Relaxed point defects in AlSbO4 (I41md)

Each is one defect in a periodic cell, named by the atoms that it adds and removes. Nearby atoms may have rearranged, and its site needn't be the most stable one. Unless it was free, the lattice is the bulk crystal's, which may come from another functional.

Al in place of one O atom (Al17O63Sb16, charge +4, atomic moments summing to 0.7 μB), loosely relaxed in r2SCAN:
96
Lattice="6.4177 -6.4177 5.9514 6.4177 6.4177 5.9514 -6.4177 -6.4177 5.9514" pbc="T T T"
O 1.219 0.285 1.499
O -0.017 -2.011 2.864
O 3.183 -1.312 2.97
O 1.929 -3.243 4.327
O 1.246 0.175 4.289
O -1.993 -3.194 4.384
O 4.373 -3.184 4.425
Al 3.275 -0.083 4.399
O 4.436 3.222 4.406
Sb -0.036 -3.203 4.483
O -3.173 -5.22 5.907
O 3.198 -5.202 5.891
Sb 3.068 -3.24 5.915
O 0.091 -1.895 5.913
O 3.142 -1.248 5.871
O 3.227 1.178 5.859
Sb 3.172 3.17 5.948
O -0.009 -4.472 5.957
Sb -3.188 -3.228 5.958
O 6.369 1.896 5.968
O 5.192 -6.413 7.273
Sb -3.129 -6.547 7.394
O -1.199 -6.476 7.357
Sb 3.162 -6.456 7.425
O 1.207 -6.426 7.372
Al 0.022 -3.192 7.358
O 4.369 -3.212 7.403
O -1.848 -3.114 7.391
Al 5.714 -2.157 7.395
O 5.208 -0.301 7.389
O 1.189 0.004 7.365
Sb 3.138 -0.016 7.45
O 7.62 0.016 7.4
O 4.467 3.2 7.404
Al 6.39 3.164 7.357
O 1.883 -3.242 7.456
Al 8.038 -4.626 8.696
O -0.055 -4.464 8.837
Al -2.919 -2.922 8.831
O 6.338 2.009 8.837
Al 3.211 3.188 8.836
O 0.006 -8.446 8.887
O 3.239 -7.716 8.913
Sb 0.001 -6.465 8.938
O -3.131 -5.207 8.891
O 3.256 -5.183 8.906
O 6.291 -4.464 8.925
Al 3.122 -3.265 8.863
O -0.016 -1.988 8.894
O 3.164 -1.294 8.928
O 3.251 1.259 8.908
Sb 6.172 -6.525 8.958
O 6.444 -1.917 8.963
O 9.653 -1.184 8.967
Sb 6.464 0.097 9.018
O 8.361 -3.378 10.202
Al 3.157 -6.454 10.344
O 1.957 -3.28 10.334
O 4.368 -3.192 10.328
Al 3.214 0.01 10.328
Sb -0.015 -9.709 10.42
O 2.007 -9.676 10.36
O -1.265 -6.444 10.424
O 1.286 -6.38 10.393
Sb 0.005 -3.283 10.409
O 5.144 0.002 10.441
Al 9.639 0.057 10.362
O 5.066 -6.489 10.502
Sb 6.306 -3.187 10.487
O 1.248 0.08 10.465
O 7.72 0.06 10.462
O 0.084 -8.307 11.841
Al 0.062 -6.356 11.788
Al 6.403 -6.394 11.847
O 3.19 -5.214 11.809
O 3.116 -1.257 11.779
O 9.587 -1.256 11.79
Al 0.012 -0.24 11.82
O 3.112 -7.668 11.872
O 6.377 -4.487 11.914
Sb 3.163 -3.249 11.911
O 0.052 -2.013 11.911
O 6.451 -1.923 11.92
Al 6.43 0.022 11.851
O 5.178 -6.461 13.319
Al 6.403 -3.211 13.334
Sb 3.209 -6.378 13.391
O 1.904 -3.244 13.391
O 4.46 -3.168 13.363
O 8.335 -3.242 13.379
O 2.084 -9.72 13.537
O 6.375 -4.46 14.734
Al 3.202 -3.235 14.788
Sb 6.391 -6.412 14.897
O 3.229 -5.12 14.878
O 5.163 -6.364 16.438

Al in place of one Sb atom (Al17O64Sb15, charge -2), loosely relaxed in r2SCAN:
96
Lattice="6.4177 -6.4177 5.9514 6.4177 6.4177 5.9514 -6.4177 -6.4177 5.9514" pbc="T T T"
Al 0.002 0.001 0.051
O 1.204 0.002 1.498
O 0.002 -1.949 2.929
O 3.244 -1.285 3.014
Al 0.001 0.002 3.034
O 3.244 1.286 3.014
O -1.997 -3.208 4.418
O 2.001 -3.209 4.418
O 4.436 -3.214 4.424
O 1.256 0.001 4.438
Al 3.104 0 4.414
O 4.435 3.216 4.424
Sb 0.002 -3.137 4.467
Al 0.001 0 5.79
O -3.202 -5.195 5.906
O 3.206 -5.194 5.906
O 3.213 -1.225 5.912
O 3.213 1.226 5.911
O 0.002 -4.457 5.951
O 6.42 -4.483 5.987
Sb -3.201 -3.212 5.994
Sb 3.205 -3.211 5.994
O 0.001 -1.924 5.996
O 6.42 -1.942 6.001
O 6.42 1.943 6
O 6.419 4.484 5.987
O -1.236 -6.417 7.392
O 1.241 -6.417 7.391
O 5.218 -6.417 7.45
Al 6.42 -3.263 7.434
Al 0.002 -3.207 7.382
O 1.222 0.001 7.394
O 5.193 0 7.396
O 7.646 0 7.396
Al 6.42 3.266 7.434
Sb -3.279 -6.417 7.497
Sb 3.284 -6.417 7.497
O -1.926 -3.202 7.474
O 1.93 -3.201 7.474
O 4.476 -3.213 7.475
Sb 3.2 0.001 7.48
O 4.476 3.214 7.475
O 0.003 -8.412 8.88
O 6.419 -4.468 8.881
O 0.002 -4.423 8.88
Al -3.203 -3.223 8.889
Al 3.207 -3.223 8.889
O 0.002 -1.989 8.889
O 6.42 -1.984 8.882
O 6.42 1.985 8.882
O 3.177 -7.703 8.964
Sb 0.004 -6.417 8.964
O 3.177 -5.131 8.964
O 3.21 -1.276 8.963
O 9.63 -1.277 8.963
Sb 0.002 0.001 8.974
Sb 6.419 0.001 8.972
O 3.21 1.278 8.963
O 9.629 1.278 8.963
O 1.986 -9.633 10.376
O 1.281 -6.417 10.45
Al 3.315 -6.417 10.365
O 5.162 -6.417 10.389
Sb 6.419 -3.28 10.418
O 1.986 -3.202 10.376
O 4.42 -3.208 10.37
O 8.418 -3.209 10.37
Al 3.207 0.001 10.38
O 5.141 0.001 10.449
O 7.699 0 10.448
Al 9.632 0.001 10.38
Sb 0.002 -9.624 10.465
O -1.274 -6.417 10.45
Sb 0.002 -3.211 10.465
O 1.276 0 10.46
O 3.209 -7.643 11.864
Al 0.002 -6.417 11.855
O 3.208 -5.191 11.864
O 6.42 -4.492 11.947
Sb 3.217 -3.205 11.946
Sb 9.623 -3.205 11.946
O 6.419 -1.959 11.902
O 3.216 -1.222 11.858
O 9.624 -1.222 11.858
Al 6.419 0.001 11.866
O 5.2 -6.417 13.345
Al 6.42 -3.21 13.333
O 1.946 -9.631 13.427
Sb 3.222 -6.417 13.431
O 1.946 -3.203 13.426
O 4.492 -3.215 13.426
O 8.347 -3.214 13.426
O 6.42 -4.427 14.84
Al 3.214 -3.194 14.84
Al 9.625 -3.193 14.84
O 5.145 -6.417 16.411

Al in place of one Sb atom (Al17O64Sb15, charge -1, atomic moments summing to 0.9 μB), loosely relaxed in r2SCAN:
96
Lattice="6.4177 -6.4177 5.9514 6.4177 6.4177 5.9514 -6.4177 -6.4177 5.9514" pbc="T T T"
Al 0.002 0.001 0.04
O 1.205 0.001 1.497
O 0.002 -1.933 2.944
O 3.235 -1.282 3.019
Al 0.002 0 2.99
O 3.234 1.283 3.019
O -1.993 -3.208 4.419
O 1.997 -3.208 4.419
O 4.434 -3.212 4.424
O 1.254 0.001 4.431
Al 3.16 0.001 4.416
O 4.434 3.213 4.424
Sb 0.002 -3.161 4.47
Al 0.002 0.002 5.834
O -3.203 -5.195 5.907
O 3.208 -5.195 5.907
O 3.202 -1.223 5.908
O 3.203 1.223 5.907
O 0.002 -4.457 5.959
O 6.42 -4.485 5.988
Sb -3.204 -3.215 5.994
Sb 3.209 -3.215 5.995
O 0.002 -1.912 5.98
O 6.42 -1.942 5.999
O 6.42 1.944 5.999
O 6.419 4.486 5.988
O -1.237 -6.417 7.392
O 1.241 -6.417 7.392
O 5.216 -6.417 7.449
Al 6.42 -3.261 7.427
Al 0.002 -3.206 7.388
O 1.221 0.001 7.394
O 5.194 0 7.395
O 7.646 0.001 7.395
Al 6.42 3.263 7.427
Sb -3.274 -6.417 7.49
Sb 3.277 -6.417 7.491
O -1.926 -3.201 7.473
O 1.93 -3.201 7.472
O 4.479 -3.214 7.479
Sb 3.203 0.001 7.483
O 4.478 3.216 7.479
O 0.002 -8.41 8.881
O 6.42 -4.484 8.895
O 0.002 -4.424 8.882
Al -3.202 -3.214 8.89
Al 3.206 -3.213 8.89
O 0.002 -1.989 8.886
O 6.42 -1.989 8.877
O 6.42 1.99 8.877
O 3.187 -7.7 8.971
Sb 0.002 -6.417 8.959
O 3.187 -5.134 8.97
O 3.208 -1.276 8.962
O 9.631 -1.277 8.962
Sb 0.002 0.001 8.981
Sb 6.42 0.001 8.97
O 3.208 1.278 8.962
O 9.631 1.278 8.962
O 1.987 -9.63 10.375
Al 3.261 -6.417 10.368
O 5.167 -6.417 10.383
Sb 6.419 -3.255 10.422
O 1.987 -3.204 10.375
O 4.424 -3.209 10.37
O 8.415 -3.209 10.37
Al 3.205 0.001 10.379
O 5.142 0.001 10.447
O 7.697 0.001 10.448
Al 9.634 0.001 10.379
Sb 0.002 -9.624 10.465
O -1.272 -6.417 10.45
O 1.276 -6.417 10.45
Sb 0.002 -3.209 10.465
O 1.277 0.001 10.461
O 3.219 -7.641 11.859
Al 0.002 -6.417 11.859
O 3.219 -5.194 11.858
O 6.42 -4.503 11.932
Sb 3.213 -3.202 11.946
Sb 9.626 -3.202 11.946
O 6.419 -1.959 11.911
O 3.215 -1.222 11.858
O 9.625 -1.222 11.858
Al 6.419 0.001 11.864
O 5.201 -6.417 13.345
Al 6.419 -3.211 13.339
O 1.943 -9.632 13.43
Sb 3.218 -6.417 13.434
O 1.943 -3.201 13.43
O 4.491 -3.217 13.424
O 8.348 -3.216 13.424
O 6.42 -4.428 14.838
Al 3.216 -3.202 14.841
Al 9.624 -3.202 14.841
O 5.144 -6.417 16.412

Sb in place of one O atom (Al16O63Sb17, charge +1), loosely relaxed in r2SCAN:
96
Lattice="6.4177 -6.4177 5.9514 6.4177 6.4177 5.9514 -6.4177 -6.4177 5.9514" pbc="T T T"
O 1.306 0.06 1.27
O -0.008 -2.011 2.952
O 3.232 -1.28 3.013
O 3.164 1.251 3.021
Sb 0.078 -0.068 3.213
O -1.985 -3.208 4.399
O 1.955 -3.172 4.383
Al 3.252 -0.025 4.431
O 4.481 3.176 4.444
Sb -0.025 -3.215 4.53
O 4.399 -3.226 4.461
O 1.393 -0.22 4.745
O -3.155 -5.187 5.885
O 3.172 -5.227 5.894
O 3.221 1.224 5.892
O 0.049 -4.511 5.982
Sb 3.062 -3.298 5.958
Sb -3.136 -3.217 5.982
O -0.032 -1.989 6.036
O 6.277 -1.863 5.981
Al -0.014 -0.048 6.009
O 6.453 1.953 5.993
O 6.416 4.439 6.011
O 3.49 -1.301 6.099
O 5.209 -6.384 7.314
O 1.262 -6.458 7.403
O -1.191 -6.421 7.398
Al -0.018 -3.247 7.422
Al 5.084 -1.74 7.36
O 5.181 0.08 7.373
O 7.646 0.056 7.388
Al 6.428 3.211 7.409
Sb -3.171 -6.431 7.463
Sb 3.268 -6.442 7.487
O -1.895 -3.261 7.492
O 4.367 -3.346 7.458
O 1.889 -3.227 7.504
O 1.204 -0.09 7.451
Sb 3.101 0.163 7.501
O 4.487 3.17 7.489
Sb 6.703 -4.159 7.67
O 6.228 -1.799 8.746
O 3.429 -1.277 8.814
Al 3.193 -9.587 8.901
O -0.011 -8.407 8.884
O 0.032 -4.454 8.889
Al 3.115 -3.305 8.944
Al -3.117 -3.208 8.941
O -0.026 -2.007 8.883
O 6.436 2.012 8.89
O 3.247 -7.703 8.976
Sb 0.035 -6.422 8.956
O 3.225 -5.179 8.986
O 9.627 -1.29 8.959
Sb 6.502 0.081 9.024
O 3.183 1.307 9.031
O 9.618 1.265 8.989
O 1.973 -9.558 10.42
Al 3.246 -6.451 10.408
O -1.247 -6.374 10.438
O 1.308 -6.437 10.441
Sb 0.006 -3.21 10.448
O 1.953 -3.184 10.383
O 4.332 -3.21 10.377
O 8.501 -3.176 10.391
O 1.334 -0.163 10.389
Al 3.281 -0.027 10.388
Al 9.643 -0.042 10.382
Sb -0.021 -9.591 10.45
Sb 6.411 -3.377 10.498
O 7.738 -0.033 10.489
O 5.182 0.057 10.467
O 5.126 -6.516 10.606
O 0.075 -11.066 11.67
Al 0.082 -6.286 11.816
O 3.284 -1.233 11.85
Al 0.021 -0.165 11.821
O 3.182 -7.665 11.903
O 3.194 -5.208 11.878
O 6.415 -2.003 11.937
O 9.646 -1.23 11.873
Al 6.444 -0.079 11.878
Sb 3.213 -3.216 11.961
Sb 9.639 -3.185 11.954
O 6.44 -4.577 12.103
O 5.183 -6.463 13.404
Sb 3.213 -6.419 13.449
O 1.938 -3.194 13.436
O 4.483 -3.231 13.448
Al 6.416 -3.246 13.361
O 8.369 -3.237 13.449
O 2.066 -9.661 13.455
Al 3.226 -3.214 14.831
O 6.425 -4.443 14.865
Sb 6.396 -6.432 14.958
O 5.132 -6.511 16.411

Sb in place of one O atom (Al16O63Sb17, charge +3), loosely relaxed in r2SCAN:
96
Lattice="6.4177 -6.4177 5.9514 6.4177 6.4177 5.9514 -6.4177 -6.4177 5.9514" pbc="T T T"
O 1.292 0.102 1.391
O 0.023 -2.085 2.94
O 3.246 -1.262 3.011
O 3.065 1.267 2.99
O -1.964 -3.181 4.444
O 2.003 -3.18 4.408
O 4.444 -3.193 4.417
O 4.458 3.227 4.429
Sb 0.038 -3.268 4.538
Al 3.271 -0.067 4.488
O 1.353 0.093 4.568
O 3.125 -5.155 5.828
O -3.168 -5.204 5.901
O 3.229 -1.231 5.933
Al 0.02 0.012 5.947
O 3.26 1.238 5.931
O 0 -4.497 6.024
O 6.428 -4.406 6.007
Sb -3.217 -3.232 6.002
Sb 3.218 -3.196 5.977
O 0.066 -1.942 5.979
Sb 3.242 3.221 6.019
O 5.022 -6.479 7.097
Al 6.351 -2.954 7.256
Sb -3.163 -6.529 7.4
O -1.236 -6.37 7.394
O 1.165 -6.41 7.411
Sb 3.074 -6.354 7.354
Al 0.032 -3.189 7.409
O 1.23 0.025 7.404
O 5.195 -0.01 7.387
O 7.627 0.001 7.405
Al 6.463 3.17 7.381
O -1.954 -3.184 7.487
O 1.972 -3.249 7.478
O 4.525 -3.227 7.477
Sb 3.211 0.008 7.487
O 4.524 3.229 7.484
O -0.008 -8.371 8.876
O 3.478 -7.627 8.936
O 3.304 -5.19 8.935
O -0.013 -4.414 8.882
Al 3.223 -3.187 8.881
O 0.021 -1.976 8.876
O 6.399 -1.996 8.857
O 6.422 1.972 8.889
Al 3.252 3.128 8.898
Sb 5.467 -6.866 8.971
Sb -0.051 -6.391 8.973
Sb 7.437 -5.136 8.969
O 3.214 -1.277 8.951
O 9.611 -1.239 8.969
Sb 6.407 0.021 8.956
O 3.237 1.272 8.968
O 9.616 1.295 8.953
O 2.013 -3.245 10.346
Al 9.617 0.027 10.346
Sb 0.011 -9.616 10.416
O 2.009 -9.594 10.354
O -1.297 -6.352 10.447
O 1.254 -6.397 10.406
O 4.444 -3.257 10.355
O 8.44 -3.211 10.381
O 1.281 0.041 10.437
Al 3.206 0.001 10.35
O 5.136 -0.02 10.441
O 7.666 -0.006 10.437
Al 3.072 -6.387 10.473
Sb 0.033 -3.181 10.453
Sb 6.399 -3.064 10.539
O 4.951 -6.495 10.784
O 0.004 -8.255 11.834
O 3.221 -1.258 11.788
O 9.504 -1.222 11.81
Al 6.395 0.038 11.844
O 3.042 -7.678 11.926
Al 0 -6.352 11.862
O 3.102 -5.187 11.889
O 0.025 -4.472 11.924
Sb 3.199 -3.232 11.941
O 0.065 -1.919 11.939
O 6.438 -4.436 11.953
O 6.413 -1.863 12.006
Sb 3.203 -6.398 13.44
O 5.188 -6.413 13.364
O 1.945 -3.175 13.43
O 4.486 -3.192 13.407
Al 6.43 -3.195 13.378
O 1.863 -9.704 13.502
O 8.39 -3.157 13.464
O 6.43 -4.414 14.822
Al 3.219 -3.216 14.833
Al 3.306 -9.464 14.872
Sb 6.415 -6.405 14.915
O 5.139 -6.395 16.378
Al 6.425 -6.394 17.773

Sb in place of one O atom (Al16O63Sb17, charge +5), loosely relaxed in r2SCAN:
96
Lattice="6.4177 -6.4177 5.9514 6.4177 6.4177 5.9514 -6.4177 -6.4177 5.9514" pbc="T T T"
O 1.302 0.005 1.501
O 0.007 -1.96 2.907
O 3.238 -1.312 3.055
O -2.003 -3.181 4.404
O 1.998 -3.204 4.413
O 4.454 -3.246 4.449
Al 3.195 -0.02 4.436
Sb 0.015 -3.165 4.503
O 1.272 0.021 4.481
O 4.476 3.359 4.491
O -3.414 -5.176 5.922
O 3.198 -5.185 5.915
O 3.205 -1.224 5.911
O 3.241 1.191 5.893
O -0.014 -4.435 5.976
Sb 3.179 -3.191 5.998
O 6.41 -1.979 5.995
O -0.01 -1.895 5.985
O 6.423 1.908 5.977
Sb 3.133 3.116 5.983
O -1.183 -6.359 7.361
O 1.194 -6.368 7.375
O 5.15 -6.432 7.368
Al 0.023 -3.161 7.377
O 4.523 -3.244 7.434
O 1.223 0.023 7.415
O 5.205 -0.031 7.385
O 7.628 0.004 7.395
Al 6.502 3.152 7.407
O 4.509 3.371 7.37
Sb 3.108 -6.31 7.55
O -1.958 -3.183 7.482
O 1.947 -3.198 7.494
Al 6.344 -2.957 7.545
Sb 3.212 -0.008 7.478
Sb -3.081 -6.492 7.554
O 0.015 -8.325 8.748
O -0.022 -4.404 8.84
O 6.403 -4.404 8.84
Al -3.183 -3.2 8.904
Al 3.231 -3.184 8.897
O 0.016 -1.974 8.912
O 3.266 -1.285 8.946
O 9.575 -1.26 8.945
O 3.292 1.299 8.931
O 6.391 2.028 8.879
Al 3.241 3.238 8.853
O 3.172 -7.657 8.961
Sb 0.002 -6.351 8.959
Sb 6.378 -6.407 9.002
O -3.15 -5.143 8.967
O 3.204 -5.085 9.012
O 6.434 -1.913 8.964
Sb 6.408 0.068 8.962
O 9.622 1.303 8.965
Sb -0.05 -9.39 10.306
O 8.414 -3.221 10.343
Al 3.355 -0.048 10.313
Al 9.484 0.079 10.328
O 1.932 -9.679 10.407
O -1.26 -6.475 10.436
O 1.262 -6.427 10.439
Al 3.206 -6.375 10.394
Sb 0.076 -3.287 10.424
O 2.021 -3.183 10.374
O 4.448 -3.185 10.373
O 1.393 0.021 10.356
O 5.121 -6.396 10.46
Sb 6.414 -3.211 10.473
O 5.16 0.056 10.469
O 7.67 0.052 10.45
Al 6.429 0.031 11.843
Sb 0.926 -11.671 11.868
Sb 3.267 -9.498 11.932
O 3.175 -7.583 11.858
Al 0 -6.375 11.864
Al 6.425 -6.401 11.865
O 3.201 -5.172 11.864
O 6.442 -4.488 11.934
Sb 3.24 -3.197 11.948
O 0.112 -2.012 11.925
O 6.453 -1.922 11.925
O 3.24 -1.186 11.87
O 9.703 -1.194 11.867
Al 11.508 -1.097 11.875
O 1.844 -9.733 13.314
Al 6.41 -3.217 13.301
Sb 3.196 -6.372 13.435
O 5.183 -6.397 13.352
O 1.959 -3.204 13.422
O 4.504 -3.196 13.433
O 8.349 -3.222 13.437
Al 3.205 -3.226 14.831
Sb 6.389 -6.422 14.894
O 6.407 -4.411 14.884
O 5.126 -6.436 16.415

Sb in place of one O atom (Al16O63Sb17, charge -1), loosely relaxed in r2SCAN:
96
Lattice="6.4177 -6.4177 5.9514 6.4177 6.4177 5.9514 -6.4177 -6.4177 5.9514" pbc="T T T"
O -0.028 -2.067 2.94
O 3.197 -1.286 3.008
O -1.919 -3.2 4.395
O 1.929 -3.234 4.372
O 4.307 -3.152 4.448
Al 3.151 -0.021 4.427
O 4.495 3.217 4.439
Sb 0.009 -3.273 4.529
O 1.239 -0.049 4.575
O -3.154 -5.165 5.929
O 3.182 -5.158 5.915
O 3.18 -1.205 5.912
O 3.2 1.235 5.905
O 0.008 -4.539 6.003
Sb -3.102 -3.168 5.959
Sb 3.09 -3.179 5.958
O 0.06 -1.993 5.997
Al 0.026 -0.029 5.986
O 6.408 1.914 6
O 6.366 -4.255 6.817
O 5.105 -6.657 7.192
O -5.073 -6.489 7.194
O -1.173 -6.502 7.349
Al 5.947 -2.585 7.286
Sb -3.111 -6.535 7.418
O 1.229 -6.453 7.399
Sb 3.199 -6.429 7.447
Al 0.022 -3.234 7.403
O 1.229 -0.088 7.422
O 5.167 -0.002 7.389
O 7.647 0.063 7.405
O 4.483 3.221 7.446
Al 6.402 3.187 7.391
O 1.879 -3.244 7.492
O -1.837 -3.149 7.465
O 4.285 -3.033 7.503
Sb 3.185 0.021 7.48
Sb 7.544 -4.649 8.322
O -0.014 -4.486 8.849
O 6.384 -1.877 8.828
O 0.003 -8.451 8.883
O -3.076 -5.182 8.876
O 3.287 -5.153 8.945
Al 3.119 -3.177 8.918
Al -2.998 -3.006 8.925
O 0.012 -1.998 8.917
O 6.393 1.983 8.859
O 3.273 -7.67 8.97
Sb -0.014 -6.497 8.967
O 3.148 -1.234 8.986
O 9.694 -1.192 9.006
Sb 6.417 0.045 8.968
O 3.213 1.302 8.955
O 9.646 1.309 8.96
Sb 6.021 -6.601 9.14
O 8.528 -3.179 10.328
O 2.128 -9.566 10.373
O -1.306 -6.356 10.418
Al 3.136 -6.421 10.411
O 1.272 -6.343 10.418
Sb 0.01 -3.289 10.425
O 1.944 -3.265 10.364
O 4.305 -3.177 10.381
Al 3.207 0.045 10.365
O 5.144 0.027 10.448
O 7.703 0.041 10.434
Al 9.631 0.056 10.391
Sb 0.023 -9.81 10.468
Sb 6.331 -3.36 10.47
O 1.251 0.066 10.475
O 4.985 -6.594 10.759
O -0.035 -8.156 11.826
Al -0.012 -6.347 11.833
O 3.244 -1.237 11.776
O 9.539 -1.211 11.813
Al 6.451 -0.064 11.837
O 3.09 -7.625 11.9
O 3.166 -5.177 11.874
Sb 9.603 -3.192 11.932
O 0.055 -2.026 11.904
O 6.428 -1.989 11.892
Al -0.006 -0.215 11.864
Sb 3.166 -3.212 11.951
O 6.391 -4.55 12.061
Al 6.417 -3.224 13.345
O 5.174 -6.537 13.374
Sb 3.209 -6.386 13.436
O 1.909 -3.193 13.434
O 4.448 -3.152 13.412
O 8.367 -3.173 13.433
O 2.153 -9.45 13.474
O 6.393 -4.515 14.626
Al 3.214 -3.2 14.843
Al 9.639 -3.191 14.827
Sb 6.406 -6.413 14.922
O 5.16 -6.371 16.441

Sb in place of one O atom (Al16O63Sb17, charge +2, atomic moments summing to 0.8 μB), loosely relaxed in r2SCAN:
96
Lattice="6.4177 -6.4177 5.9514 6.4177 6.4177 5.9514 -6.4177 -6.4177 5.9514" pbc="T T T"
O 1.276 0.01 1.385
O -0.011 -2.026 2.941
O 3.245 -1.283 3.027
O 3.198 1.263 3.015
Sb 0.046 -0.095 3.109
O -1.979 -3.221 4.391
O 1.957 -3.175 4.379
Al 3.265 -0.011 4.42
O 4.491 3.182 4.45
Sb -0.02 -3.236 4.525
O 4.4 -3.244 4.466
O 1.351 -0.132 4.627
O -3.194 -5.19 5.908
O 3.187 -5.237 5.906
O 3.199 1.224 5.878
O 0.051 -4.517 5.983
Sb 3.058 -3.307 5.954
Sb -3.117 -3.213 5.974
O -0.014 -1.975 6.003
O 6.258 -1.928 6.03
Al -0.016 -0.041 5.973
O 6.418 4.446 6.016
O 3.46 -1.295 6.091
O 1.252 -6.469 7.405
O -1.187 -6.431 7.397
O 5.217 -6.398 7.375
Al -0.011 -3.241 7.413
Al 4.989 -1.7 7.363
O 1.2 -0.095 7.43
O 7.651 0.025 7.388
O 5.178 0.095 7.369
Al 6.433 3.194 7.402
Sb -3.159 -6.437 7.481
Sb 3.24 -6.45 7.497
O 4.376 -3.35 7.461
O -1.888 -3.251 7.482
O 1.894 -3.23 7.501
Sb 3.083 0.198 7.499
O 4.49 3.155 7.488
Sb 6.685 -3.975 7.675
O 6.202 -1.839 8.694
O 3.444 -1.271 8.781
Al 3.192 -9.587 8.9
O -0.013 -8.41 8.894
O 0.032 -4.456 8.892
Al 3.112 -3.314 8.948
Al -3.095 -3.201 8.947
O -0.022 -2.008 8.878
O 6.444 1.993 8.888
O 3.251 -7.707 8.982
Sb 0.029 -6.424 8.964
O 3.206 -5.181 8.984
O 9.649 -1.288 8.962
Sb 6.507 0.054 9.019
O 3.174 1.31 9.044
O 9.622 1.261 8.991
Sb -0.025 -9.602 10.444
O 1.971 -9.556 10.433
Al 3.229 -6.445 10.406
Sb 0.013 -3.206 10.449
O 1.956 -3.173 10.381
O 4.334 -3.207 10.38
O 8.508 -3.167 10.392
O 1.331 -0.152 10.398
Al 3.277 -0.025 10.396
Al 9.654 -0.044 10.382
O 1.303 -6.458 10.453
O 5.144 -6.459 10.529
O -1.24 -6.393 10.458
Sb 6.416 -3.412 10.537
O 7.739 -0.057 10.487
O 5.181 0.033 10.461
O 0.096 -11.055 11.726
Al 0.085 -6.283 11.827
Al 0.034 -0.154 11.83
O 3.222 -7.66 11.89
O 3.199 -5.21 11.875
O 0.048 -4.467 11.94
O 6.415 -2.015 11.947
O 3.259 -1.225 11.861
O 9.671 -1.225 11.882
Al 6.443 -0.094 11.878
Sb 3.211 -3.216 11.963
Sb 9.645 -3.181 11.955
O 6.438 -4.586 12.128
O 5.19 -6.468 13.386
Sb 3.223 -6.417 13.449
O 1.94 -3.199 13.44
O 4.484 -3.229 13.449
Al 6.415 -3.244 13.381
O 8.372 -3.236 13.449
O 2.077 -9.622 13.459
Al 3.229 -3.22 14.83
Sb 6.394 -6.44 14.948
O 6.431 -4.451 14.871
O 5.147 -6.49 16.425

Sb in place of one O atom (Al16O63Sb17, charge +4, atomic moments summing to 0.8 μB), loosely relaxed in r2SCAN:
96
Lattice="6.4177 -6.4177 5.9514 6.4177 6.4177 5.9514 -6.4177 -6.4177 5.9514" pbc="T T T"
O 1.328 -0.086 1.572
O -0.011 -1.972 2.917
O 3.266 -1.293 3.058
O -1.975 -3.193 4.411
O 1.981 -3.201 4.409
O 4.406 -3.209 4.425
Al 3.21 -0.009 4.434
Sb 0.012 -3.176 4.51
O 1.279 0.015 4.495
O 4.478 3.381 4.503
O -3.456 -5.176 5.929
O 3.202 -5.18 5.912
O 3.217 -1.211 5.912
Al 0.013 0.005 5.913
O 3.234 1.2 5.897
O 0.001 -4.45 5.987
Sb 3.184 -3.177 5.981
O -0.001 -1.906 5.989
O 6.413 -1.902 6.004
O 6.431 1.907 5.991
O 5.15 -6.46 7.365
O -1.184 -6.378 7.368
O 1.197 -6.396 7.385
Al 0.015 -3.174 7.379
O 4.536 -3.238 7.419
O 1.231 -0.009 7.399
O 5.2 -0.01 7.398
O 7.632 0.014 7.411
Al 6.507 3.158 7.412
O 4.512 3.392 7.356
Sb -3.093 -6.472 7.549
Sb 3.111 -6.301 7.547
O -1.966 -3.19 7.464
O 1.957 -3.195 7.488
Al 6.365 -2.919 7.523
Sb 3.213 -0.005 7.482
O 0.002 -8.364 8.809
O -0.02 -4.429 8.833
O 6.405 -4.409 8.838
Al 3.241 -3.177 8.888
O 0.006 -1.988 8.91
O 3.292 1.307 8.925
O 6.396 2.024 8.878
O 3.196 -7.637 8.958
Sb 0.001 -6.397 8.972
Sb 6.394 -6.419 9.008
O -3.152 -5.123 8.969
O 3.223 -5.075 9.005
O 6.423 -1.907 8.976
O 3.272 -1.279 8.952
O 9.583 -1.253 8.95
Sb 6.403 0.072 8.97
O 9.631 1.309 8.956
O 8.41 -3.214 10.339
O 1.38 0.032 10.324
Al 3.337 -0.023 10.321
Al 9.49 0.09 10.324
O 2.018 -9.602 10.35
Sb -0.034 -9.496 10.36
O -1.263 -6.417 10.446
O 1.275 -6.388 10.438
Al 3.207 -6.37 10.395
Sb 0.078 -3.313 10.417
O 2.022 -3.186 10.365
O 4.446 -3.182 10.371
O 5.128 -6.394 10.462
Sb 6.409 -3.22 10.472
O 5.154 0.069 10.479
O 7.671 0.053 10.455
Sb 0.81 -11.782 11.902
Sb 3.24 -9.513 11.913
O 3.179 -7.581 11.857
Al 0.004 -6.395 11.87
O 3.207 -5.161 11.865
O 6.446 -4.492 11.935
Sb 9.537 -3.296 11.934
Sb 3.233 -3.184 11.944
O 0.128 -2.018 11.909
O 6.453 -1.927 11.926
O 3.235 -1.178 11.861
O 9.686 -1.19 11.863
Al 11.492 -1.146 11.867
Al 6.429 0.025 11.853
O 1.846 -9.685 13.333
O 5.177 -6.435 13.331
Al 6.403 -3.221 13.32
Sb 3.196 -6.374 13.429
O 1.96 -3.192 13.427
O 4.496 -3.175 13.421
O 8.352 -3.201 13.44
Al 3.218 -9.607 14.836
O 6.389 -4.452 14.784
Al 3.215 -3.203 14.835
Al 9.657 -3.157 14.819
Sb 6.385 -6.428 14.869
O 5.127 -6.438 16.421
